Relaxed structures from a DFT study of the aqueous oxidation of the Ge-Ge bond of GeH3-GeH3 (a cluster model of germanium) by H2O2; 3 further explicit waters, one-step oxidation

They can include metastable forms and fragments. Learned potentials proposed many of the starting structures.

The reactants' complex (2 Ge, 14 H and 5 O atoms, singlet), relaxed in B3LYP-D4 in a continuum of water:
21
pbc="F F F"
Ge -2.44 -1.292 1.003
Ge -0.179 -1.105 1.883
O -0.838 0.502 -2.642
O -0.436 -0.785 -2.125
O 2.199 -0.285 -1.818
O 1.975 1.547 0.258
O -0.681 2.014 -0.42
H -3.451 -1.407 2.164
H -2.578 -2.55 0.121
H -2.824 -0.061 0.159
H 0.873 -1.39 0.795
H 0.027 -2.122 3.027
H 0.078 0.306 2.45
H -0.836 1.075 -1.824
H 2.583 2.303 0.284
H 0.551 -0.681 -2.032
H 2.715 -1.049 -1.518
H 2.205 0.342 -1.058
H 2.026 1.148 1.142
H 0.25 1.889 -0.123
H -1.222 1.603 0.272

The products' complex (2 Ge, 14 H and 5 O atoms, singlet), relaxed in B3LYP-D4 in a continuum of water:
21
pbc="F F F"
Ge -0.23 -2.337 0.936
Ge 2.047 -1.111 -1.042
O 0.449 1.45 1.332
O 0.535 -0.985 -0.026
O 0.171 2.757 -1.176
O -2.331 1.298 1.319
O -1.471 0.512 -1.274
H -0.63 -3.437 -0.061
H -1.439 -1.675 1.607
H 0.819 -2.83 1.946
H 3.203 -1.484 -0.1
H 2.201 0.289 -1.649
H 1.796 -2.195 -2.103
H 0.545 0.555 0.931
H -0.767 -0.083 -0.927
H 0.472 2.04 0.548
H 0.951 2.598 -1.728
H -1.355 1.372 1.46
H -2.591 0.507 1.815
H -0.423 1.986 -1.35
H -1.954 0.769 -0.458
